Relaxed structures: Fm-3m NaF(100) on R-3m CdCl2(0001)

6 cells of NaF(100) on 5 of CdCl2(0001), with [01-1] along [10-10]; the film is strained by +3.5% and −0.4% in the plane and −0.3% along its normal. The learned potential PET-MAD placed the film on the substrate, for up to three pairs of terminations. DFT then relaxed up to 6 Å on each side of the interface, with the rest of the substrate held and the rest of the film rigid, and the same atoms of each slab alone.

The interface (20 Cd, 40 Cl, 48 F and 48 Na atoms), relaxed in r2SCAN+rVV10:
156
Lattice="0 6.6513 0 -9.6003 -3.3256 0 0 0 53.76" pbc="T T F"
Cl -7.683 -2.219 7.282
Cl -5.763 1.106 7.282
Cl -1.923 1.107 7.282
Cl -3.843 4.432 7.282
Cl -0.003 4.432 7.282
Cd -7.682 -0.001 8.726
Cd -3.842 -0.001 8.726
Cd -0.002 -0.001 8.726
Cd -5.762 3.325 8.726
Cd -1.922 3.325 8.726
Cl -5.763 -1.109 10.161
Cl -7.683 2.217 10.161
Cl -3.843 2.217 10.161
Cl -0.003 2.217 10.161
Cl -1.923 5.542 10.161
Cl -7.68 0 13.123
Cl -3.84 0 13.123
Cl 0 0 13.123
Cl -5.76 3.326 13.123
Cl -1.92 3.326 13.123
Cd -5.76 -1.109 14.563
Cd -7.68 2.217 14.563
Cd -3.84 2.217 14.563
Cd 0 2.217 14.563
Cd -1.92 5.543 14.563
Cl -7.68 -2.217 16.002
Cl -5.76 1.109 16.002
Cl -1.92 1.109 16.002
Cl -3.84 4.434 16.002
Cl 0 4.434 16.002
Cl -5.76 -1.109 18.915
Cl -7.68 2.217 18.915
Cl -3.84 2.217 18.915
Cl 0 2.217 18.915
Cl -1.92 5.543 18.915
Cd -7.68 -2.217 20.355
Cd -5.76 1.109 20.355
Cd -1.92 1.109 20.355
Cd -3.84 4.434 20.355
Cd 0 4.434 20.355
Cl -7.68 0 21.794
Cl -3.84 0 21.794
Cl 0 0 21.794
Cl -5.76 3.326 21.794
Cl -1.92 3.326 21.794
Cl -7.687 -2.201 24.75
Cl -1.923 1.131 24.75
Cl -5.758 1.128 24.751
Cl -3.843 4.447 24.757
Cl -0.003 4.448 24.756
Cd -7.679 0.017 26.187
Cd -3.84 0.016 26.182
Cd -0.006 0.016 26.183
Cd -5.767 3.343 26.192
Cd -1.923 3.342 26.205
Cl -5.765 -1.099 27.615
Cl -7.681 2.225 27.614
Cl -3.844 2.222 27.616
Cl -0.001 2.223 27.614
Cl -1.923 5.555 27.619
F -8.361 -2.823 30.51
Na -6.758 -1.163 30.538
Na -3.557 -1.164 30.533
F -8.355 0.498 30.504
F -5.153 0.503 30.511
F -1.957 0.506 30.51
Na -6.757 2.163 30.538
Na -0.358 2.163 30.55
F -5.158 3.823 30.505
F -1.957 3.821 30.504
Na -0.359 5.488 30.534
Na -3.556 2.163 30.552
Na -8.355 -2.826 32.802
F -6.755 -1.162 32.798
F -3.554 -1.163 32.796
Na -8.353 0.501 32.801
Na -5.154 0.5 32.803
Na -1.954 0.501 32.803
F -6.754 2.164 32.799
F -3.554 2.165 32.805
F -0.354 2.165 32.804
Na -5.155 3.827 32.802
Na -1.954 3.827 32.803
F -0.354 5.488 32.796
F -8.354 -2.825 35.076
Na -6.754 -1.162 35.084
Na -3.554 -1.163 35.083
F -8.353 0.502 35.076
F -5.154 0.501 35.076
F -1.953 0.5 35.076
Na -6.754 2.164 35.084
Na -3.554 2.163 35.086
Na -0.353 2.164 35.085
F -5.154 3.827 35.076
F -1.954 3.827 35.077
Na -0.354 5.489 35.083
Na -8.353 -2.824 37.359
F -6.753 -1.161 37.359
F -3.553 -1.161 37.359
Na -8.353 0.502 37.359
Na -5.153 0.502 37.359
Na -1.953 0.502 37.359
F -6.753 2.165 37.359
F -3.553 2.165 37.359
F -0.353 2.165 37.359
Na -5.153 3.827 37.359
Na -1.953 3.827 37.359
F -0.353 5.49 37.359
F -8.353 -2.824 39.625
Na -6.753 -1.161 39.625
Na -3.553 -1.161 39.625
F -8.353 0.502 39.625
F -5.153 0.502 39.625
F -1.953 0.502 39.625
Na -6.753 2.165 39.625
Na -3.553 2.165 39.625
Na -0.353 2.165 39.625
F -5.153 3.827 39.625
F -1.953 3.827 39.625
Na -0.353 5.49 39.625
Na -8.353 -2.824 41.891
F -6.753 -1.161 41.891
F -3.553 -1.161 41.891
Na -8.353 0.502 41.891
Na -5.153 0.502 41.891
Na -1.953 0.502 41.891
F -6.753 2.165 41.891
F -3.553 2.165 41.891
F -0.353 2.165 41.891
Na -5.153 3.827 41.891
Na -1.953 3.827 41.891
F -0.353 5.49 41.891
F -8.346 -2.821 44.169
Na -6.747 -1.158 44.173
Na -3.547 -1.158 44.173
F -8.346 0.505 44.169
F -5.146 0.505 44.169
F -1.946 0.505 44.169
Na -6.747 2.167 44.173
Na -3.547 2.167 44.173
Na -0.347 2.167 44.173
F -5.146 3.83 44.169
F -1.946 3.83 44.169
Na -0.347 5.493 44.173
Na -8.353 -2.827 46.437
Na -8.353 0.499 46.437
Na -5.153 0.499 46.437
Na -1.953 0.499 46.437
Na -5.153 3.825 46.437
Na -1.953 3.825 46.437
F -6.752 -1.163 46.47
F -3.551 -1.163 46.47
F -6.752 2.163 46.47
F -3.551 2.163 46.47
F -0.351 2.162 46.47
F -0.351 5.488 46.47

The strained slab of Fm-3m NaF(100) alone (48 F and 48 Na atoms), relaxed in r2SCAN+rVV10:
96
Lattice="0 6.6513 0 -9.6003 -3.3256 0 0 0 30.24" pbc="T T F"
F -8.35 -2.828 7.15
F -8.35 0.497 7.15
F -5.15 0.499 7.15
F -5.15 3.824 7.149
Na -6.751 -1.165 7.165
Na -3.55 -1.165 7.166
F -1.95 0.498 7.15
Na -6.75 2.16 7.167
Na -3.55 2.161 7.167
Na -0.35 2.159 7.167
F -1.949 3.824 7.15
Na -0.35 5.486 7.167
Na -8.351 -2.826 9.435
F -6.751 -1.163 9.438
F -3.55 -1.164 9.438
Na -8.351 0.498 9.434
Na -5.15 0.5 9.434
Na -1.952 0.499 9.436
F -6.75 2.163 9.438
F -3.55 2.163 9.439
F -0.35 2.162 9.439
Na -5.151 3.825 9.434
Na -1.949 3.824 9.437
F -0.35 5.488 9.439
F -8.352 -2.823 11.716
Na -6.754 -1.161 11.716
Na -3.553 -1.163 11.716
F -8.352 0.502 11.716
F -5.152 0.502 11.716
F -1.952 0.502 11.716
Na -6.754 2.164 11.717
Na -3.553 2.164 11.717
Na -0.353 2.166 11.717
F -5.152 3.827 11.716
F -1.951 3.827 11.717
Na -0.353 5.491 11.717
Na -8.352 -2.822 13.994
F -6.753 -1.159 13.994
F -3.552 -1.159 13.994
Na -8.352 0.503 13.994
Na -5.152 0.503 13.994
Na -1.952 0.503 13.994
F -6.753 2.166 13.994
F -3.552 2.166 13.994
F -0.352 2.166 13.994
Na -5.152 3.829 13.994
Na -1.952 3.829 13.994
F -0.352 5.492 13.994
F -8.352 -2.822 16.26
Na -6.753 -1.159 16.26
Na -3.552 -1.159 16.26
F -8.352 0.503 16.26
F -5.152 0.503 16.26
F -1.952 0.503 16.26
Na -6.753 2.166 16.26
Na -3.552 2.166 16.26
Na -0.352 2.166 16.26
F -5.152 3.829 16.26
F -1.952 3.829 16.26
Na -0.352 5.492 16.26
Na -8.352 -2.822 18.526
F -6.753 -1.159 18.526
F -3.552 -1.159 18.526
Na -8.352 0.503 18.526
Na -5.152 0.503 18.526
Na -1.952 0.503 18.526
F -6.753 2.166 18.526
F -3.552 2.166 18.526
F -0.352 2.166 18.526
Na -5.152 3.829 18.526
Na -1.952 3.829 18.526
F -0.352 5.492 18.526
F -8.345 -2.819 20.804
Na -6.746 -1.157 20.809
Na -3.546 -1.157 20.809
F -8.345 0.506 20.804
F -5.145 0.506 20.804
F -1.945 0.506 20.804
Na -6.746 2.169 20.809
Na -3.546 2.169 20.809
Na -0.346 2.169 20.809
F -5.145 3.832 20.804
F -1.945 3.832 20.804
Na -0.346 5.495 20.809
Na -8.352 -2.825 23.072
F -6.751 -1.161 23.106
F -3.551 -1.161 23.106
Na -8.352 0.501 23.072
Na -5.152 0.501 23.072
Na -1.952 0.501 23.072
F -6.751 2.164 23.106
F -3.551 2.164 23.106
F -0.35 2.164 23.106
Na -5.152 3.826 23.072
Na -1.952 3.826 23.072
F -0.35 5.49 23.106
